Relaxed structures from a DFT study of Cr on Ru's site in RuAl (Pm-3m)

They can include metastable forms and reference structures, such as a clean host or a free molecule. Learned potentials proposed many of the starting structures, and made any amorphous part.

A periodic cell (Al64CrRu63, net moment 2.1 μB), relaxed in PBEsol:
128
Lattice="11.9032 0 0 0 11.9032 0 0 0 11.9032" pbc="T T T"
Cr 0 0 0
Ru 2.916 0 0
Ru 5.952 0 0
Ru 8.987 0 0
Ru 0 2.916 0
Ru 2.979 2.979 0
Ru 5.952 2.972 0
Ru 8.925 2.979 0
Ru 0 5.952 0
Ru 2.972 5.952 0
Ru 5.952 5.952 0
Ru 8.931 5.952 0
Ru 2.979 8.925 0
Ru 5.952 8.931 0
Ru 8.925 8.925 0
Ru 0 8.987 0
Al 1.521 1.521 1.521
Al 4.459 1.483 1.483
Al 7.445 1.483 1.483
Al 10.382 1.521 1.521
Al 1.483 4.459 1.483
Al 4.465 4.465 1.485
Al 7.439 4.465 1.485
Al 10.42 4.459 1.483
Al 1.483 7.445 1.483
Al 4.465 7.439 1.485
Al 7.439 7.439 1.485
Al 10.42 7.445 1.483
Al 1.521 10.382 1.521
Al 4.459 10.42 1.483
Al 7.445 10.42 1.483
Al 10.382 10.382 1.521
Ru 0 0 2.916
Ru 2.979 0 2.979
Ru 5.952 0 2.972
Ru 8.925 0 2.979
Ru 0 2.979 2.979
Ru 2.988 2.988 2.988
Ru 5.952 2.974 2.974
Ru 8.916 2.988 2.988
Ru 0 5.952 2.972
Ru 2.974 5.952 2.974
Ru 5.952 5.952 2.973
Ru 8.929 5.952 2.974
Ru 0 8.925 2.979
Ru 2.988 8.916 2.988
Ru 5.952 8.929 2.974
Ru 8.916 8.916 2.988
Al 1.483 1.483 4.459
Al 4.465 1.485 4.465
Al 7.439 1.485 4.465
Al 10.42 1.483 4.459
Al 1.485 4.465 4.465
Al 4.468 4.468 4.468
Al 7.435 4.468 4.468
Al 10.418 4.465 4.465
Al 1.485 7.439 4.465
Al 4.468 7.435 4.468
Al 7.435 7.435 4.468
Al 10.418 7.439 4.465
Al 1.483 10.42 4.459
Al 4.465 10.418 4.465
Al 7.439 10.418 4.465
Al 10.42 10.42 4.459
Ru 0 0 5.952
Ru 2.972 0 5.952
Ru 5.952 0 5.952
Ru 8.931 0 5.952
Ru 0 2.972 5.952
Ru 2.974 2.974 5.952
Ru 5.952 2.973 5.952
Ru 8.929 2.974 5.952
Ru 0 5.952 5.952
Ru 2.973 5.952 5.952
Ru 5.952 5.952 5.952
Ru 8.93 5.952 5.952
Ru 0 8.931 5.952
Ru 2.974 8.929 5.952
Ru 5.952 8.93 5.952
Ru 8.929 8.929 5.952
Al 1.483 1.483 7.445
Al 4.465 1.485 7.439
Al 7.439 1.485 7.439
Al 10.42 1.483 7.445
Al 1.485 4.465 7.439
Al 4.468 4.468 7.435
Al 7.435 4.468 7.435
Al 10.418 4.465 7.439
Al 1.485 7.439 7.439
Al 4.468 7.435 7.435
Al 7.435 7.435 7.435
Al 10.418 7.439 7.439
Al 1.483 10.42 7.445
Al 4.465 10.418 7.439
Al 7.439 10.418 7.439
Al 10.42 10.42 7.445
Ru 2.979 0 8.925
Ru 5.952 0 8.931
Ru 8.925 0 8.925
Ru 0 2.979 8.925
Ru 2.988 2.988 8.916
Ru 5.952 2.974 8.929
Ru 8.916 2.988 8.916
Ru 0 5.952 8.931
Ru 2.974 5.952 8.929
Ru 5.952 5.952 8.93
Ru 8.929 5.952 8.929
Ru 0 8.925 8.925
Ru 2.988 8.916 8.916
Ru 5.952 8.929 8.929
Ru 8.916 8.916 8.916
Ru 0 0 8.987
Al 1.521 1.521 10.382
Al 4.459 1.483 10.42
Al 7.445 1.483 10.42
Al 10.382 1.521 10.382
Al 1.483 4.459 10.42
Al 4.465 4.465 10.418
Al 7.439 4.465 10.418
Al 10.42 4.459 10.42
Al 1.483 7.445 10.42
Al 4.465 7.439 10.418
Al 7.439 7.439 10.418
Al 10.42 7.445 10.42
Al 1.521 10.382 10.382
Al 4.459 10.42 10.42
Al 7.445 10.42 10.42
Al 10.382 10.382 10.382

A periodic cell (Al64CrRu63, net moment 1.2 μB), relaxed in r2SCAN:
128
Lattice="11.9309 0 0 0 11.9309 0 0 0 11.9309" pbc="T T T"
Cr 0 0 0
Ru 2.926 0 0
Ru 5.965 0 0
Ru 9.005 0 0
Ru 0 2.926 0
Ru 2.987 2.987 0
Ru 5.965 2.979 0
Ru 8.944 2.987 0
Ru 0 5.965 0
Ru 2.979 5.965 0
Ru 5.965 5.965 0
Ru 8.952 5.965 0
Ru 2.987 8.944 0
Ru 8.944 8.944 0
Ru 0 9.005 0
Ru 5.965 8.952 0
Al 1.531 1.531 1.531
Al 4.468 1.486 1.486
Al 7.463 1.486 1.486
Al 10.4 1.531 1.531
Al 1.486 4.468 1.486
Al 4.475 4.475 1.488
Al 7.456 4.475 1.488
Al 10.445 4.468 1.486
Al 1.486 7.463 1.486
Al 4.475 7.456 1.488
Al 7.456 7.456 1.488
Al 10.445 7.463 1.486
Al 1.531 10.4 1.531
Al 4.468 10.445 1.486
Al 7.463 10.445 1.486
Al 10.4 10.4 1.531
Ru 0 0 2.926
Ru 2.987 0 2.987
Ru 5.965 0 2.979
Ru 8.944 0 2.987
Ru 0 2.987 2.987
Ru 2.997 2.997 2.997
Ru 5.965 2.981 2.981
Ru 8.934 2.997 2.997
Ru 0 5.965 2.979
Ru 2.981 5.965 2.981
Ru 5.965 5.965 2.98
Ru 8.95 5.965 2.981
Ru 0 8.944 2.987
Ru 2.997 8.934 2.997
Ru 8.934 8.934 2.997
Ru 5.965 8.95 2.981
Al 1.486 1.486 4.468
Al 4.475 1.488 4.475
Al 7.456 1.488 4.475
Al 10.445 1.486 4.468
Al 1.488 4.475 4.475
Al 4.479 4.479 4.479
Al 7.452 4.479 4.479
Al 10.443 4.475 4.475
Al 1.488 7.456 4.475
Al 4.479 7.452 4.479
Al 7.452 7.452 4.479
Al 10.443 7.456 4.475
Al 1.486 10.445 4.468
Al 4.475 10.443 4.475
Al 7.456 10.443 4.475
Al 10.445 10.445 4.468
Ru 0 0 5.965
Ru 2.979 0 5.965
Ru 5.965 0 5.965
Ru 8.952 0 5.965
Ru 0 2.979 5.965
Ru 2.981 2.981 5.965
Ru 5.965 2.98 5.965
Ru 8.95 2.981 5.965
Ru 0 5.965 5.965
Ru 2.98 5.965 5.965
Ru 5.965 5.965 5.965
Ru 8.951 5.965 5.965
Ru 0 8.952 5.965
Ru 2.981 8.95 5.965
Ru 5.965 8.951 5.965
Ru 8.95 8.95 5.965
Al 1.486 1.486 7.463
Al 4.475 1.488 7.456
Al 7.456 1.488 7.456
Al 10.445 1.486 7.463
Al 1.488 4.475 7.456
Al 4.479 4.479 7.452
Al 7.452 4.479 7.452
Al 10.443 4.475 7.456
Al 1.488 7.456 7.456
Al 4.479 7.452 7.452
Al 7.452 7.452 7.452
Al 10.443 7.456 7.456
Al 1.486 10.445 7.463
Al 4.475 10.443 7.456
Al 7.456 10.443 7.456
Al 10.445 10.445 7.463
Ru 2.987 0 8.944
Ru 8.944 0 8.944
Ru 0 2.987 8.944
Ru 2.997 2.997 8.934
Ru 8.934 2.997 8.934
Ru 0 8.944 8.944
Ru 2.997 8.934 8.934
Ru 8.934 8.934 8.934
Ru 0 0 9.005
Ru 5.965 0 8.952
Ru 5.965 2.981 8.95
Ru 0 5.965 8.952
Ru 2.981 5.965 8.95
Ru 5.965 5.965 8.951
Ru 8.95 5.965 8.95
Ru 5.965 8.95 8.95
Al 1.531 1.531 10.4
Al 4.468 1.486 10.445
Al 7.463 1.486 10.445
Al 10.4 1.531 10.4
Al 1.486 4.468 10.445
Al 4.475 4.475 10.443
Al 7.456 4.475 10.443
Al 10.445 4.468 10.445
Al 1.486 7.463 10.445
Al 4.475 7.456 10.443
Al 7.456 7.456 10.443
Al 10.445 7.463 10.445
Al 1.531 10.4 10.4
Al 4.468 10.445 10.445
Al 7.463 10.445 10.445
Al 10.4 10.4 10.4

A periodic cell (Al64CrRu63, net moment 2.1 μB), relaxed in RPBE:
128
Lattice="12.0847 0 0 0 12.0847 0 0 0 12.0847" pbc="T T T"
Cr 0 0 0
Ru 2.959 0 0
Ru 6.042 0 0
Ru 9.125 0 0
Ru 0 2.959 0
Ru 3.025 3.025 0
Ru 6.042 3.017 0
Ru 9.06 3.025 0
Ru 0 6.042 0
Ru 3.017 6.042 0
Ru 6.042 6.042 0
Ru 9.067 6.042 0
Ru 0 9.125 0
Ru 3.025 9.06 0
Ru 6.042 9.067 0
Ru 9.06 9.06 0
Al 1.549 1.549 1.549
Al 4.526 1.505 1.505
Al 7.559 1.505 1.505
Al 10.536 1.549 1.549
Al 1.505 4.526 1.505
Al 4.533 4.533 1.508
Al 7.552 4.533 1.508
Al 10.579 4.526 1.505
Al 1.505 7.559 1.505
Al 4.533 7.552 1.508
Al 7.552 7.552 1.508
Al 10.579 7.559 1.505
Al 1.549 10.536 1.549
Al 10.536 10.536 1.549
Al 4.526 10.579 1.505
Al 7.559 10.579 1.505
Ru 0 0 2.959
Ru 3.025 0 3.025
Ru 6.042 0 3.017
Ru 9.06 0 3.025
Ru 0 3.025 3.025
Ru 3.035 3.035 3.035
Ru 6.042 3.019 3.019
Ru 9.05 3.035 3.035
Ru 0 6.042 3.017
Ru 3.019 6.042 3.019
Ru 6.042 6.042 3.018
Ru 9.065 6.042 3.019
Ru 3.035 9.05 3.035
Ru 9.05 9.05 3.035
Ru 0 9.06 3.025
Ru 6.042 9.065 3.019
Al 1.505 1.505 4.526
Al 4.533 1.508 4.533
Al 7.552 1.508 4.533
Al 10.579 1.505 4.526
Al 1.508 4.533 4.533
Al 4.537 4.537 4.537
Al 7.548 4.537 4.537
Al 10.577 4.533 4.533
Al 4.537 7.548 4.537
Al 7.548 7.548 4.537
Al 1.508 7.552 4.533
Al 10.577 7.552 4.533
Al 1.505 10.579 4.526
Al 4.533 10.577 4.533
Al 7.552 10.577 4.533
Al 10.579 10.579 4.526
Ru 0 0 6.042
Ru 3.017 0 6.042
Ru 6.042 0 6.042
Ru 9.067 0 6.042
Ru 0 3.017 6.042
Ru 3.019 3.019 6.042
Ru 6.042 3.018 6.042
Ru 9.065 3.019 6.042
Ru 0 6.042 6.042
Ru 3.018 6.042 6.042
Ru 6.042 6.042 6.042
Ru 9.067 6.042 6.042
Ru 0 9.067 6.042
Ru 3.019 9.065 6.042
Ru 6.042 9.067 6.042
Ru 9.065 9.065 6.042
Al 4.537 4.537 7.548
Al 7.548 4.537 7.548
Al 4.537 7.548 7.548
Al 7.548 7.548 7.548
Al 1.505 1.505 7.559
Al 4.533 1.508 7.552
Al 7.552 1.508 7.552
Al 10.579 1.505 7.559
Al 1.508 4.533 7.552
Al 10.577 4.533 7.552
Al 1.508 7.552 7.552
Al 10.577 7.552 7.552
Al 1.505 10.579 7.559
Al 4.533 10.577 7.552
Al 7.552 10.577 7.552
Al 10.579 10.579 7.559
Ru 3.035 3.035 9.05
Ru 9.05 3.035 9.05
Ru 3.035 9.05 9.05
Ru 9.05 9.05 9.05
Ru 0 0 9.125
Ru 3.025 0 9.06
Ru 6.042 0 9.067
Ru 9.06 0 9.06
Ru 0 3.025 9.06
Ru 6.042 3.019 9.065
Ru 0 6.042 9.067
Ru 3.019 6.042 9.065
Ru 6.042 6.042 9.067
Ru 9.065 6.042 9.065
Ru 0 9.06 9.06
Ru 6.042 9.065 9.065
Al 1.549 1.549 10.536
Al 10.536 1.549 10.536
Al 1.549 10.536 10.536
Al 10.536 10.536 10.536
Al 4.526 1.505 10.579
Al 7.559 1.505 10.579
Al 1.505 4.526 10.579
Al 4.533 4.533 10.577
Al 7.552 4.533 10.577
Al 10.579 4.526 10.579
Al 1.505 7.559 10.579
Al 4.533 7.552 10.577
Al 7.552 7.552 10.577
Al 10.579 7.559 10.579
Al 4.526 10.579 10.579
Al 7.559 10.579 10.579
